Relaxed surfaces of Cu5Al6 (Immm)

Miller indices refer to the conventional cell with roughly a = 4.1 Å, b = 6.2 Å, c = 12.3 Å. A slab's termination, or an adsorbate's site, needn't be the most stable one. Unless it was free, the lattice is the bulk crystal's, which may come from another functional.

A (123) slab (30 Al and 25 Cu atoms), relaxed in r2SCAN:
55
Lattice="7.14 0 0 0.0519 10.1384 0 0 0 22.5706" pbc="T T F"
Al 2.364 0.766 6.967
Al 0.056 2.547 7.016
Al 4.807 4.262 7.035
Al 2.362 5.793 6.995
Cu 4.769 1.712 7.136
Cu 2.477 3.268 7.12
Cu 4.699 6.768 7.128
Cu 2.393 8.326 7.143
Al 4.767 9.283 7.082
Cu 7.075 0.018 7.173
Al 7.084 7.592 7.162
Al 1.155 4.203 9.014
Al 5.996 5.927 9.087
Cu 1.207 1.642 9.218
Al 3.599 2.498 9.245
Cu 5.936 3.366 9.202
Cu 1.264 6.702 9.185
Al 3.663 7.624 9.219
Al 1.138 9.226 9.176
Cu 3.546 10.125 9.231
Al 5.891 0.772 9.26
Cu 3.563 5.071 9.266
Cu 2.298 3.373 11.24
Cu 7.147 4.991 11.238
Al 7.116 7.554 11.186
Al 4.809 9.306 11.222
Al 2.439 0.861 11.314
Al 7.025 2.446 11.257
Al 4.706 4.14 11.349
Cu 4.758 6.723 11.285
Cu 2.369 8.454 11.333
Cu 0.078 10.072 11.331
Al 2.399 5.891 11.385
Al 5.865 0.809 13.326
Al 3.572 2.535 13.311
Cu 5.969 3.321 13.34
Cu 5.953 8.375 13.304
Cu 1.116 1.665 13.353
Al 1.238 4.22 13.394
Al 5.852 5.821 13.352
Cu 1.112 6.743 13.385
Cu 3.58 10.079 13.368
Al 3.52 7.518 13.483
Al 1.221 9.242 13.556
Cu 4.695 1.594 15.435
Cu 2.389 3.289 15.398
Cu 7.123 5.119 15.427
Al 2.432 5.853 15.409
Cu 4.817 6.677 15.442
Cu 6.987 0.038 15.45
Al 4.749 4.162 15.489
Al 4.709 9.183 15.536
Al 2.268 0.76 15.554
Al 7.1 2.541 15.603
Al 7.154 7.652 15.575
